Relaxed point defects in AgGe2Li3Zn2O8 (P-4)

Each is one defect in a periodic cell, named by the atoms that it adds and removes. Nearby atoms may have rearranged, and its site needn't be the most stable one. Unless it was free, the lattice is the bulk crystal's, which may come from another functional.

O in place of one Ge atom (Ag4Ge7Li12O33Zn8, charge -3, atomic moments summing to 0.9 μB), loosely relaxed in r2SCAN:
64
Lattice="-9.4641 0 0 0 -9.4641 0 -4.7321 -4.7321 8.2789" pbc="T T T"
Ag -9.317 -4.915 0.149
Ge -7.065 -2.357 0.065
Ag -5.1 -9.016 0.443
O -7.282 -6.77 0.47
O -1.327 -8.15 1
O -3.381 -6.06 1.024
O -1.355 -3.351 1.041
O -3.408 -1.376 1.038
O -6.046 -3.416 1.061
O -8.137 -1.352 1.079
O -8.012 -6.209 1.512
Li -2.348 -9.539 2.142
Li -2.389 -4.666 2.116
Zn -9.543 -2.304 2.144
Zn -4.641 -2.451 2.161
Zn -9.556 -7.394 2.314
Li -6.882 -4.654 2.312
Li -7.283 -9.609 2.397
O -5.925 -8.3 2.372
Zn -4.591 -6.864 2.359
O -10.487 -5.809 3.029
O -8.424 -3.68 3.054
O -5.819 -10.74 3.161
O -10.59 -10.586 3.231
O -3.48 -8.354 3.165
O -5.591 -5.561 3.347
O -3.564 -3.627 3.255
O -8.594 -8.618 3.37
Ge -4.933 -9.274 3.809
Li -6.996 -7.232 3.89
Ge -9.39 -4.819 4.033
Li -2.346 -7.085 4.086
Li -7.1 -2.395 4.083
Ge -9.678 -9.663 4.488
Ge -4.544 -4.526 4.481
Li -11.914 -11.783 4.695
O -3.935 -10.284 4.984
O -8.328 -5.883 4.986
O -8.22 -10.614 5.065
O -5.852 -8.337 5.07
O -10.586 -8.175 5.072
O -3.573 -5.969 5.074
O -10.357 -3.86 5.137
O -6.03 -3.629 5.078
Li -4.925 -11.638 5.907
Zn -12.075 -9.251 5.908
Li -9.353 -11.95 6.025
O -10.638 -10.582 5.957
O -3.642 -3.55 5.987
Zn -7.064 -9.44 6.106
Li -4.766 -7.102 6.118
Zn -11.713 -4.883 6.122
Zn -7.15 -4.786 6.144
Li -9.422 -7.098 6.156
O -6.13 -10.831 7.221
O -8.104 -8.146 7.204
O -6.106 -6.068 7.209
O -8.157 -12.916 7.281
O -12.842 -8.052 7.273
O -10.746 -6.051 7.344
Ag -13.772 -13.873 7.96
Ag -9.901 -9.89 7.963
Ge -7.122 -7.095 8.25
Ge -7.12 -11.859 8.277

O in place of one Ge atom (Ag4Ge7Li12O33Zn8, charge -5, atomic moments summing to 0.9 μB), loosely relaxed in r2SCAN:
64
Lattice="-9.4641 0 0 0 -9.4641 0 -4.7321 -4.7321 8.2789" pbc="T T T"
Ge -7.095 -2.313 0.012
Ag -5.197 -8.97 0.332
Ag -9.178 -4.938 0.469
O -3.48 -6.097 0.938
O -1.347 -8.152 0.961
O -6.089 -3.372 1.015
O -3.376 -1.407 1.024
O -8.107 -1.203 0.997
O -1.287 -3.376 1.052
Li -2.34 -9.531 2.077
Zn -4.671 -2.475 2.083
Zn -9.469 -2.219 2.124
Li -2.415 -4.692 2.157
O -5.981 -8.256 2.281
Zn -9.645 -7.388 2.317
O -8.315 -5.925 2.334
Li -6.902 -4.609 2.301
Zn -4.609 -6.842 2.428
Li -7.307 -9.61 2.467
O -5.807 -10.719 3.117
O -3.509 -8.367 3.109
O -10.732 -5.901 3.148
O -8.357 -3.488 3.112
O -10.615 -10.575 3.19
O -3.578 -3.598 3.221
O -5.571 -5.479 3.346
O -8.685 -8.647 3.387
Li -7.145 -7.136 3.699
Ge -4.912 -9.296 3.818
Ge -9.246 -4.981 3.766
Li -7.042 -2.393 4.114
Li -11.832 -7.2 4.182
Ge -9.712 -9.715 4.52
Ge -4.504 -4.493 4.507
Li -11.82 -11.856 4.59
O -10.232 -3.965 4.913
O -3.932 -10.294 4.975
O -5.868 -8.319 5.001
O -8.318 -5.915 5.023
O -8.176 -10.595 5.053
O -3.604 -5.999 5.063
O -10.636 -8.303 5.226
O -5.962 -3.602 5.17
Li -9.249 -12.093 5.807
O -10.594 -10.792 5.849
Zn -11.566 -4.942 5.877
O -3.497 -3.576 5.905
Li -4.772 -11.635 6.047
Zn -7.042 -9.422 6.104
Li -4.775 -7.103 6.119
Zn -7.128 -4.836 6.123
Zn -12.077 -9.524 6.183
Li -9.399 -7.143 6.156
O -8.142 -12.922 7.233
O -8.069 -8.175 7.222
O -6.079 -6.098 7.202
O -6.099 -10.764 7.268
O -12.91 -8.033 7.285
O -10.738 -6.044 7.283
O -12.436 -10.864 7.876
Ge -7.113 -11.857 8.234
Ag -10.258 -10.738 8.18
Ge -7.074 -7.124 8.241
Ag -12.813 -13.097 8.257

O in place of one Ge atom (Ag4Ge7Li12O33Zn8, charge -7, atomic moments summing to 0.7 μB), loosely relaxed in r2SCAN:
64
Lattice="-9.4641 0 0 0 -9.4641 0 -4.7321 -4.7321 8.2789" pbc="T T T"
Ge -7.095 -2.353 0.008
Ag -5.302 -8.877 0.238
Ag -9.337 -4.869 0.482
O -1.342 -8.162 0.948
O -3.412 -6.061 0.946
O -6.074 -3.414 1.008
O -3.425 -1.356 1.008
O -8.108 -1.299 1.038
O -1.379 -3.334 1.106
Li -2.346 -9.505 2.077
Zn -4.696 -2.457 2.076
Zn -9.461 -2.27 2.146
Zn -9.551 -7.369 2.216
Li -2.399 -4.714 2.161
Zn -4.621 -6.86 2.338
Li -6.904 -4.664 2.279
Li -7.315 -9.628 2.433
O -5.962 -8.294 2.439
O -8.208 -6 2.504
O -5.825 -10.739 3.14
O -10.632 -10.586 3.148
O -3.492 -8.339 3.114
O -10.694 -5.923 3.124
O -3.567 -3.589 3.171
O -8.34 -3.521 3.15
O -5.515 -5.483 3.333
O -8.7 -8.684 3.357
Li -7.145 -7.168 3.734
Ge -4.936 -9.261 3.804
Ge -9.203 -5.043 3.798
Li -7.044 -2.404 4.132
Li -11.806 -7.188 4.185
Ge -9.736 -9.723 4.495
Ge -4.466 -4.484 4.483
Li -11.814 -11.84 4.555
O -3.928 -10.286 4.918
O -10.227 -4.002 4.905
O -8.186 -10.597 5.045
O -5.851 -8.319 5.075
O -3.568 -5.97 5.083
O -8.328 -5.935 5.136
O -10.617 -8.3 5.217
O -5.947 -3.625 5.159
Li -9.275 -12.1 5.81
O -10.603 -10.794 5.782
O -3.481 -3.528 5.821
Li -4.742 -11.603 6.039
Zn -11.557 -4.891 5.982
Zn -7.069 -9.421 6.11
Li -4.754 -7.084 6.127
Zn -7.109 -4.826 6.144
Zn -12.115 -9.577 6.23
Li -9.422 -7.164 6.186
O -8.124 -12.921 7.222
O -6.132 -10.806 7.187
O -8.086 -8.168 7.241
O -12.891 -7.981 7.206
O -6.076 -6.098 7.231
O -10.712 -6.099 7.295
O -12.51 -10.758 7.846
Ag -12.733 -12.948 8.225
Ge -7.104 -11.855 8.224
Ag -10.324 -10.776 8.194
Ge -7.113 -7.095 8.258

Li in place of one O atom (Ag4Ge8Li13O31Zn8, charge +1), loosely relaxed in r2SCAN:
64
Lattice="-9.4641 0 0 0 -9.4641 0 -4.7321 -4.7321 8.2789" pbc="T T T"
Ag -9.395 -4.668 0.026
Ge -2.327 -7.116 0.098
Ge -6.969 -7.048 0.064
Ge -2.458 -2.625 0.056
Ag -4.709 -0.138 0.091
O -5.971 -3.41 0.983
O -7.959 -6.058 1.15
O -7.993 -1.416 1.059
O -6.068 -8.118 1.151
O -3.304 -6.148 1.246
O -1.308 -3.36 1.228
O -3.309 -1.493 1.185
O -1.349 -8.044 1.287
Li -2.303 -9.621 2.139
Zn -9.266 -7.087 2.148
Zn -9.375 -2.352 2.138
Li -7.048 -9.507 2.154
Zn -4.78 -7.098 2.183
Li -6.995 -4.695 2.158
Li -2.315 -4.668 2.217
Zn -4.725 -2.41 2.192
Li -2.278 -7.15 2.86
O -5.758 -10.579 3.239
O -10.412 -10.53 3.225
O -8.316 -8.405 3.231
O -3.68 -8.429 3.198
O -10.409 -5.795 3.172
O -8.31 -3.635 3.211
O -5.762 -5.813 3.268
O -3.669 -3.695 3.261
Ge -9.384 -4.704 4.146
Li -11.768 -2.379 4.105
Li -7.042 -11.845 4.241
Ge -9.366 -9.473 4.195
Ge -4.701 -9.505 4.19
Li -7.036 -7.099 4.191
Ge -4.723 -4.74 4.239
O -3.599 -10.555 5.127
O -8.345 -5.774 5.131
O -10.455 -3.649 5.113
O -8.305 -10.508 5.188
O -10.431 -8.458 5.21
O -5.773 -8.474 5.188
O -5.786 -3.702 5.217
O -3.677 -5.744 5.276
Li -11.848 -7.131 5.477
Li -9.413 -6.998 6.078
Li -9.367 -11.842 6.216
Li -4.689 -11.846 6.213
Zn -11.73 -9.63 6.195
Li -4.823 -7.132 6.249
Zn -11.786 -4.589 6.185
Zn -7.026 -9.497 6.293
Zn -7.074 -4.769 6.27
O -10.857 -6.146 7.031
O -12.696 -8.088 7.051
O -6.239 -6.276 7.239
O -8.042 -12.841 7.289
O -12.733 -12.733 7.254
O -6.044 -10.907 7.27
O -10.624 -10.768 7.339
Ag -8.973 -9.109 7.98
Ge -11.749 -7.133 8.239
Ag -4.795 -4.776 8.216

Li in place of one O atom (Ag4Ge8Li13O31Zn8, charge +3), loosely relaxed in r2SCAN:
64
Lattice="-9.4641 0 0 0 -9.4641 0 -4.7321 -4.7321 8.2789" pbc="T T T"
Ge -2.368 -7.075 0.026
Ag -4.787 -9.415 0.149
Ge -7.103 -7.109 0.113
Ag -9.343 -4.727 0.152
Ge -2.48 -2.478 0.199
O -3.389 -5.946 0.98
O -5.993 -3.367 0.975
O -1.452 -8.111 1.132
O -8.134 -1.423 1.087
O -1.402 -3.4 1.217
O -3.422 -1.416 1.211
O -6.155 -8.037 1.322
O -8.092 -6.219 1.318
Zn -4.625 -7.01 2.102
Li -7.074 -4.663 2.092
Li -7.129 -9.583 2.165
Li -2.361 -9.446 2.22
Zn -9.62 -7.156 2.223
Li -2.418 -4.738 2.247
Zn -4.81 -2.416 2.244
Zn -9.482 -2.319 2.21
Li -7.115 -7.113 2.758
O -8.458 -3.703 3.141
O -5.788 -10.529 3.249
O -3.656 -8.317 3.224
O -5.794 -5.817 3.202
O -10.506 -10.467 3.273
O -8.438 -8.388 3.287
O -10.608 -5.856 3.304
O -3.735 -3.689 3.263
Ge -4.675 -9.454 4.141
Li -7.128 -2.514 4.126
Li -2.39 -11.832 4.172
Li -2.582 -6.936 4.198
Ge -9.518 -4.713 4.155
Ge -4.797 -4.745 4.223
Ge -9.38 -9.524 4.276
O -8.316 -10.695 5.104
O -3.616 -10.507 5.113
Li -7.053 -7.049 5.122
O -10.572 -3.643 5.11
O -5.77 -8.481 5.186
O -8.455 -5.731 5.166
O -5.866 -3.706 5.198
O -3.766 -5.77 5.25
O -10.163 -8.624 5.614
Zn -6.852 -9.857 5.94
Li -9.725 -6.846 6.015
Li -9.522 -11.87 6.218
Li -4.668 -11.868 6.181
Li -4.72 -7.198 6.245
Zn -11.872 -4.661 6.174
Zn -7.197 -4.672 6.249
Zn -11.827 -9.557 6.255
O -6.496 -6.451 7.053
O -8.127 -12.773 7.244
O -12.777 -8.099 7.162
O -10.893 -6.026 7.2
O -12.821 -12.809 7.291
O -5.997 -10.888 7.267
O -10.783 -10.811 7.396
Ag -9.156 -9.195 7.882
Ag -4.91 -4.859 8.184
Ge -11.825 -7.091 8.265

Li in place of one Ge atom (Ag4Ge7Li13O32Zn8, charge -3), loosely relaxed in r2SCAN:
64
Lattice="-9.4641 0 0 0 -9.4641 0 -4.7321 -4.7321 8.2789" pbc="T T T"
Ge -2.362 -7.098 0.009
Ag -4.9 -9.31 0.163
Ag -9.293 -4.891 0.151
O -1.414 -8.113 1.121
O -3.305 -6.086 1.127
O -1.38 -3.365 1.079
O -6.07 -3.309 1.096
O -8.12 -1.43 1.107
O -3.352 -1.37 1.08
O -6.177 -8.117 1.362
O -8.019 -6.078 1.362
Zn -9.401 -7.132 2.038
Zn -4.792 -7.064 2.034
Li -7.154 -9.459 2.127
Li -2.39 -9.466 2.149
Li -7.046 -4.734 2.126
Zn -9.492 -2.393 2.144
Zn -4.708 -2.345 2.141
Li -2.345 -4.727 2.155
O -10.57 -10.596 3.22
O -5.803 -10.56 3.197
O -8.49 -8.482 3.176
O -3.668 -8.358 3.179
O -10.527 -5.834 3.18
O -5.705 -5.712 3.171
O -8.393 -3.638 3.199
O -3.627 -3.599 3.224
Li -7.098 -7.095 3.831
Ge -4.775 -9.403 4.096
Li -2.366 -7.098 4.134
Ge -9.421 -4.793 4.101
Li -7.099 -2.366 4.133
Ge -9.525 -9.507 4.179
Ge -4.673 -4.689 4.179
Li -11.835 -11.83 4.456
O -8.369 -10.538 5.075
O -3.752 -10.436 5.102
O -10.569 -8.399 5.093
O -5.864 -8.359 5.053
O -8.33 -5.838 5.056
O -3.629 -5.798 5.095
O -10.445 -3.76 5.105
O -5.831 -3.66 5.073
Li -9.467 -11.882 6.147
Li -4.736 -11.773 6.145
Zn -7.122 -9.441 6.13
Li -9.462 -7.12 6.123
Li -4.738 -7.074 6.122
Zn -7.073 -4.755 6.136
Zn -11.868 -9.52 6.239
Zn -11.798 -4.677 6.239
O -12.857 -12.753 6.893
O -10.805 -10.898 6.904
O -8.037 -12.853 7.177
O -6.156 -10.803 7.175
O -8.094 -8.082 7.187
O -12.844 -8.04 7.152
O -10.815 -6.15 7.155
O -6.095 -6.107 7.194
Ag -14.022 -14.026 8.141
Ag -9.61 -9.644 8.133
Li -11.833 -11.827 8.264
Ge -11.829 -7.098 8.267
Ge -7.096 -7.097 8.272

Ag in place of one O atom (Ag5Ge8Li12O31Zn8, charge +1), loosely relaxed in r2SCAN:
64
Lattice="-9.4641 0 0 0 -9.4641 0 -4.7321 -4.7321 8.2789" pbc="T T T"
Ag -9.358 -4.688 0.027
Ge -2.463 -2.512 0.035
Ge -6.988 -7.067 0.065
Ge -2.323 -7.103 0.101
O -6.006 -3.383 1.034
O -6.074 -8.155 1.119
O -1.35 -3.384 1.14
O -8.034 -1.42 1.083
O -7.958 -6.078 1.17
O -3.301 -1.449 1.223
O -1.364 -8.017 1.306
O -3.316 -6.16 1.264
Li -7.058 -9.52 2.147
Zn -9.427 -2.386 2.093
Li -2.322 -9.578 2.162
Zn -9.281 -7.079 2.174
Zn -4.807 -7.139 2.172
Li -7.013 -4.69 2.167
Li -2.302 -4.661 2.205
Zn -4.728 -2.384 2.197
Li -2.316 -7.12 2.924
O -10.449 -10.566 3.178
O -5.773 -10.563 3.239
O -8.333 -8.427 3.217
O -3.7 -8.432 3.186
O -10.417 -5.784 3.188
O -5.751 -5.808 3.231
O -3.653 -3.688 3.227
O -8.346 -3.623 3.182
Ge -9.398 -9.517 4.144
Li -11.789 -2.368 4.095
Li -7.059 -11.846 4.196
Ge -4.716 -9.495 4.194
Li -7.025 -7.096 4.155
Ge -9.391 -4.687 4.152
Ge -4.707 -4.739 4.198
O -3.619 -10.555 5.123
O -8.337 -10.54 5.149
O -10.512 -8.507 5.11
O -8.25 -5.71 5.062
O -10.465 -3.649 5.128
O -5.786 -8.461 5.191
O -3.655 -5.753 5.22
O -5.757 -3.678 5.169
Li -11.73 -7.087 5.522
Li -9.378 -11.843 6.215
Li -4.715 -11.813 6.196
Zn -11.748 -9.641 6.2
Zn -7.096 -9.481 6.246
Li -4.792 -7.116 6.232
Zn -11.83 -4.569 6.174
Zn -7.012 -4.722 6.256
Ag -8.92 -7.384 6.427
O -12.684 -8.089 7.054
O -10.93 -6.093 7.077
O -12.772 -12.705 7.236
O -8.023 -12.825 7.278
O -6.088 -10.854 7.265
O -10.653 -10.795 7.331
O -6.158 -6.194 7.263
Ag -8.989 -9.283 8.194
Ag -4.758 -14.176 8.27
Ge -11.779 -7.126 8.267
Ag -9.41 -4.892 8.27

Ag in place of one O atom (Ag5Ge8Li12O31Zn8, charge +3), loosely relaxed in r2SCAN:
64
Lattice="-9.4641 0 0 0 -9.4641 0 -4.7321 -4.7321 8.2789" pbc="T T T"
Ge -7.092 -2.37 0.02
Ge -7.073 -7.099 0.057
Ag -4.711 -4.704 0.147
O -1.339 -8.022 1.087
O -3.329 -6.158 1.144
O -1.433 -3.39 1.08
O -3.372 -1.41 1.088
O -6.172 -8.121 1.204
O -8.061 -6.137 1.202
O -6.153 -3.331 1.168
O -8.066 -1.398 1.185
Li -6.52 -9.851 1.85
Ag -8.847 -8.906 1.915
Zn -9.799 -6.513 1.858
Li -2.454 -9.448 2.061
Zn -9.477 -2.505 2.067
Zn -4.67 -2.446 2.147
Zn -4.728 -7.112 2.181
Li -7.076 -4.728 2.212
Li -2.462 -4.682 2.158
O -10.564 -10.573 3.076
O -5.693 -10.634 3.247
O -3.661 -8.418 3.174
O -5.756 -5.797 3.201
O -8.438 -3.688 3.193
O -3.648 -3.671 3.244
O -10.648 -5.706 3.293
Li -2.442 -7.082 4.148
Li -7.046 -2.413 4.09
Ge -4.686 -9.489 4.157
Ge -9.488 -4.694 4.212
Ge -4.716 -4.736 4.178
Li -2.46 -2.445 4.216
Ge -9.722 -9.698 4.33
Li -6.869 -6.888 4.368
O -8.368 -10.501 5.046
O -10.572 -8.416 5.121
O -5.801 -8.427 5.061
O -8.429 -5.816 5.097
O -5.805 -3.694 5.126
O -3.612 -10.506 5.151
O -3.669 -5.791 5.16
O -10.522 -3.623 5.18
Li -4.743 -11.794 6.115
Zn -7.078 -9.429 6.144
Li -4.727 -7.159 6.119
Zn -11.803 -4.738 6.147
Zn -7.151 -4.722 6.109
Li -9.492 -11.855 6.245
Li -9.476 -7.091 6.174
Zn -11.888 -9.488 6.288
O -8.076 -12.785 7.128
O -6.13 -10.829 7.145
O -8.128 -8.115 7.131
O -6.203 -6.204 7.086
O -12.788 -12.775 7.204
O -10.831 -10.834 7.248
O -12.826 -8.051 7.193
O -10.857 -6.102 7.212
Ag -4.775 -4.782 7.646
Ge -7.122 -11.809 8.238
Ag -4.725 -9.463 8.249
Ag -9.421 -4.697 8.217
Ge -7.159 -7.143 8.253

Ag in place of one O atom (Ag5Ge8Li12O31Zn8, charge -1), loosely relaxed in r2SCAN:
64
Lattice="-9.4641 0 0 0 -9.4641 0 -4.7321 -4.7321 8.2789" pbc="T T T"
Ag -9.469 -9.454 0.021
Ag -4.65 -0.319 0.033
Ge -2.333 -7.133 0.103
Ag -0.134 -4.651 0.114
Ge -2.438 -2.432 0.281
O -6.095 -8.129 0.961
O -5.995 -3.369 0.982
O -8.062 -6.11 1.079
O -7.968 -1.384 1.059
O -1.342 -8.045 1.248
O -3.318 -6.133 1.212
O -1.275 -3.258 1.412
O -3.198 -1.266 1.465
Zn -4.824 -7.125 2.024
Li -7.045 -4.733 2.019
Li -7.073 -9.481 2.095
Zn -4.715 -2.359 2.126
Zn -9.376 -7.089 2.202
Li -2.303 -4.713 2.248
Zn -9.325 -2.171 2.253
Li -2.203 -9.382 2.405
O -8.305 -8.395 3.138
O -3.826 -8.405 3.099
O -5.822 -5.837 3.14
O -8.283 -3.67 3.1
O -5.812 -10.587 3.179
O -3.718 -3.712 3.178
O -10.325 -10.423 3.334
O -10.437 -5.809 3.333
Li -2.641 -7.147 3.86
Li -11.717 -11.708 4.033
Ge -4.749 -9.515 4.128
Li -7.009 -7.193 4.051
Ge -4.773 -4.78 4.121
Ge -9.369 -4.6 4.124
Li -7.034 -2.447 4.093
Ge -9.294 -9.316 4.397
O -10.887 -8.357 4.783
O -8.292 -10.789 4.993
O -3.654 -10.565 5.057
O -3.68 -5.826 5.072
O -5.8 -3.747 5.141
O -10.509 -3.625 5.086
O -5.783 -8.506 5.168
O -8.354 -5.66 5.153
Li -10.387 -6.672 5.298
Li -4.724 -11.849 6.119
Zn -7.111 -9.708 6.119
Zn -11.805 -9.465 6.082
Zn -11.906 -4.635 6.07
Li -9.422 -11.821 6.181
Li -4.775 -7.166 6.239
Ag -8.441 -7.621 6.334
Zn -7.025 -4.742 6.327
O -10.932 -6.073 7.032
O -12.82 -12.754 7.123
O -6.055 -10.953 7.232
O -10.791 -10.754 7.196
O -12.806 -8.139 7.179
O -8.077 -12.853 7.313
O -6.139 -6.2 7.331
Ge -11.809 -11.786 8.221
Ag -8.991 -9.307 8.153
Ge -11.785 -7.127 8.208

Ag in place of one Zn atom (Ag5Ge8Li12O32Zn7, charge -1), loosely relaxed in r2SCAN:
64
Lattice="-9.4641 0 0 0 -9.4641 0 -4.7321 -4.7321 8.2789" pbc="T T T"
Ge -7.094 -2.391 0
Ag -9.411 -9.363 0.138
Ag -9.511 -4.834 0.145
O -1.703 -8.307 0.956
O -7.755 -5.885 0.954
O -6.068 -8.082 1.056
O -3.393 -6.116 1.059
O -6.094 -3.306 1.146
O -1.395 -3.328 1.112
O -8.067 -1.406 1.111
O -3.368 -1.428 1.146
Ag -9.458 -7.104 1.944
Li -7.06 -9.462 2.114
Zn -4.732 -7.098 2.13
Li -2.407 -4.734 2.116
Zn -9.462 -2.367 2.134
Li -2.425 -9.506 2.179
Li -7.043 -4.69 2.182
Zn -4.73 -2.369 2.191
O -10.493 -10.525 3.18
O -5.779 -10.529 3.213
O -3.7 -8.385 3.207
O -5.762 -5.811 3.207
O -8.434 -3.673 3.184
O -3.681 -3.67 3.217
O -8.217 -8.49 3.278
O -10.703 -5.71 3.273
Ge -9.409 -9.46 4.128
Li -11.803 -7.091 4.123
Li -7.122 -7.108 4.132
Ge -9.515 -4.741 4.131
Li -11.811 -11.833 4.18
Li -7.118 -11.829 4.179
Ge -4.74 -9.453 4.181
Ge -4.723 -4.746 4.183
O -8.387 -10.541 5.119
O -3.656 -10.513 5.117
O -10.503 -8.41 5.076
O -8.421 -5.789 5.082
O -10.54 -3.66 5.118
O -5.804 -3.683 5.117
O -5.778 -8.405 5.169
O -3.682 -5.792 5.172
Li -9.464 -11.832 6.03
Zn -7.114 -9.465 6.143
Zn -11.801 -9.449 6.134
Li -9.465 -7.099 6.113
Zn -11.811 -4.735 6.148
Zn -7.12 -4.75 6.136
Li -4.733 -11.828 6.167
Li -4.731 -7.098 6.203
O -8.158 -12.782 7.007
O -10.761 -10.877 7.009
O -12.764 -12.78 7.143
O -6.158 -10.874 7.148
O -8.065 -8.048 7.147
O -12.804 -8.116 7.185
O -10.856 -6.148 7.153
O -6.115 -6.08 7.189
Ge -7.205 -11.865 8.196
Ge -11.718 -11.792 8.197
Ag -9.517 -9.434 8.228
Ag -9.403 -4.762 8.224
Ge -7.099 -7.075 8.277

Zn in place of one O atom (Ag4Ge8Li12O31Zn9, charge +2), loosely relaxed in r2SCAN:
64
Lattice="-9.4641 0 0 0 -9.4641 0 -4.7321 -4.7321 8.2789" pbc="T T T"
Ge -2.536 -2.645 0.016
Ge -7.082 -2.39 0.009
Ge -2.397 -7.094 0.073
Ag -9.49 -4.749 0.109
Ag -4.744 -9.536 0.208
O -6.029 -3.395 1.042
O -1.407 -8.123 1.137
O -3.375 -6.053 1.133
O -8.09 -1.402 1.088
O -6.122 -8.006 1.196
O -8.04 -6.162 1.204
O -1.38 -3.35 1.2
O -3.309 -1.471 1.155
Li -7.077 -9.591 2.109
Zn -9.589 -7.08 2.14
Li -7.107 -4.614 2.111
Zn -9.469 -2.34 2.142
Li -2.345 -9.529 2.165
Zn -4.603 -7.118 2.152
Li -2.387 -4.725 2.219
Zn -4.741 -2.387 2.171
Li -7.11 -7.124 2.498
O -5.802 -10.559 3.231
O -10.438 -10.467 3.202
O -8.394 -3.653 3.214
O -3.773 -3.742 3.228
O -3.701 -8.413 3.274
O -8.347 -8.259 3.298
O -10.531 -5.803 3.266
O -5.872 -5.962 3.377
Li -11.829 -11.831 4.144
Li -7.105 -11.838 4.227
Ge -4.737 -9.521 4.201
Ge -9.414 -9.417 4.192
Li -11.867 -7.11 4.23
Ge -4.783 -4.772 4.249
Ge -9.478 -4.684 4.165
Zn -6.965 -6.979 4.878
O -10.539 -3.647 5.137
O -3.656 -10.552 5.156
O -8.357 -10.477 5.155
O -10.509 -8.396 5.155
O -3.713 -5.812 5.213
O -8.437 -5.737 5.221
O -5.86 -3.734 5.205
O -5.812 -8.505 5.259
Li -9.699 -6.947 6.07
Li -4.725 -11.867 6.201
Li -9.473 -11.787 6.185
Zn -11.811 -9.485 6.164
Zn -11.845 -4.699 6.173
Li -4.66 -7.174 6.295
Zn -7.128 -9.548 6.357
Zn -7.152 -4.644 6.379
O -6.374 -6.376 7.019
O -12.784 -12.786 7.228
O -6.086 -10.936 7.227
O -12.782 -8.14 7.21
O -10.89 -6.071 7.196
O -8.179 -12.77 7.279
O -10.734 -10.713 7.296
Ag -9.09 -9.072 7.97
Ag -4.881 -4.869 8.141
Ge -11.775 -11.771 8.261

Zn in place of one Ag atom (Ag3Ge8Li12O32Zn9, charge +1), relaxed in r2SCAN:
64
Lattice="-9.4641 0 0 0 -9.4641 0 -4.7321 -4.7321 8.2789" pbc="T T T"
Ag -4.724 -9.463 0.017
Ag -4.728 -4.73 0.009
Ge -7.145 -7.15 0.056
Ge -2.314 -2.316 0.058
O -1.219 -8.198 0.931
O -8.24 -1.266 0.931
O -3.265 -6.199 1.084
O -8.107 -6.141 1.146
O -6.194 -3.263 1.082
O -1.348 -3.326 1.144
O -6.132 -8.098 1.157
O -3.323 -1.368 1.161
Zn -4.702 -7.111 2.112
Li -7.11 -4.716 2.111
Li -2.355 -4.745 2.112
Zn -4.76 -2.351 2.114
Li -7.106 -9.472 2.159
Li -2.359 -9.452 2.156
Zn -9.493 -7.105 2.166
Zn -9.43 -2.359 2.164
O -5.768 -5.794 3.121
O -3.693 -3.668 3.122
O -10.494 -10.514 3.163
O -5.8 -10.529 3.182
O -8.429 -8.414 3.167
O -3.658 -8.394 3.183
O -10.525 -5.811 3.189
O -8.399 -3.652 3.188
Ge -4.73 -9.462 4.136
Li -7.094 -7.11 4.064
Ge -9.462 -4.731 4.136
Ge -4.731 -4.731 4.101
Li -2.368 -2.348 4.064
Li -7.082 -11.825 4.207
Ge -9.463 -9.464 4.17
Li -11.844 -7.1 4.205
O -3.663 -10.532 5.089
O -10.525 -8.425 5.147
O -5.797 -8.391 5.088
O -8.382 -5.795 5.083
O -3.68 -5.763 5.107
O -10.541 -3.666 5.082
O -5.78 -3.7 5.107
O -8.399 -10.501 5.151
Li -4.721 -11.832 6.113
Li -4.744 -7.088 6.113
Zn -7.091 -4.763 6.105
Zn -11.831 -4.702 6.102
Li -9.479 -11.837 6.16
Zn -11.841 -9.49 6.156
Zn -7.082 -9.432 6.157
Li -9.45 -7.086 6.157
O -8.052 -12.839 7.122
O -6.093 -10.862 7.111
O -12.824 -8.053 7.107
O -10.864 -6.08 7.125
O -10.929 -10.923 7.187
O -7.995 -7.998 7.183
O -12.928 -12.974 7.334
O -5.994 -5.953 7.337
Ge -7.042 -11.877 8.209
Ge -11.876 -7.042 8.209
Ag -14.186 -9.462 8.267
Zn -4.73 -4.732 8.272

Zn in place of one Ge atom (Ag4Ge7Li12O32Zn9, charge -2), relaxed in r2SCAN:
64
Lattice="-9.4641 0 0 0 -9.4641 0 -4.7321 -4.7321 8.2789" pbc="T T T"
Ge -2.363 -7.096 0.012
Ag -4.837 -9.375 0.099
Ag -9.346 -4.829 0.096
O -1.413 -8.098 1.132
O -3.315 -6.099 1.136
O -1.385 -3.357 1.092
O -6.089 -3.317 1.101
O -8.101 -1.42 1.107
O -3.342 -1.382 1.096
O -6.118 -8.143 1.33
O -8.07 -6.059 1.333
Li -7.125 -9.469 2.136
Li -2.381 -9.467 2.147
Zn -9.439 -7.113 2.098
Zn -4.756 -7.083 2.098
Li -7.074 -4.724 2.135
Li -2.355 -4.726 2.149
Zn -9.478 -2.386 2.132
Zn -4.718 -2.35 2.134
O -10.545 -10.573 3.198
O -5.795 -10.556 3.194
O -8.454 -8.448 3.179
O -3.664 -8.378 3.193
O -10.533 -5.817 3.193
O -5.742 -5.747 3.177
O -8.4 -3.641 3.196
O -3.65 -3.624 3.203
Li -7.101 -7.095 3.98
Ge -4.758 -9.431 4.116
Li -2.368 -7.098 4.135
Ge -9.439 -4.764 4.117
Li -7.101 -2.364 4.134
Ge -9.499 -9.489 4.158
Ge -4.701 -4.706 4.161
Li -11.832 -11.829 4.298
O -8.375 -10.529 5.078
O -3.717 -10.475 5.096
O -10.553 -8.396 5.081
O -5.841 -8.383 5.074
O -8.356 -5.811 5.078
O -3.646 -5.802 5.081
O -10.48 -3.723 5.099
O -5.824 -3.667 5.08
Li -9.46 -11.854 6.139
Li -4.744 -11.805 6.136
Zn -7.117 -9.452 6.138
Li -9.464 -7.11 6.124
Li -4.738 -7.084 6.124
Zn -7.079 -4.743 6.144
Zn -11.85 -9.487 6.178
Zn -11.816 -4.711 6.178
O -12.875 -12.807 6.935
O -10.785 -10.847 6.942
O -12.83 -8.046 7.141
O -10.829 -6.145 7.144
O -8.046 -12.831 7.171
O -6.148 -10.82 7.173
O -8.084 -8.073 7.171
O -6.105 -6.114 7.179
Ag -14.093 -14.083 8.197
Ag -9.547 -9.577 8.187
Zn -11.827 -11.835 8.271
Ge -11.829 -7.099 8.263
Ge -7.095 -7.099 8.272
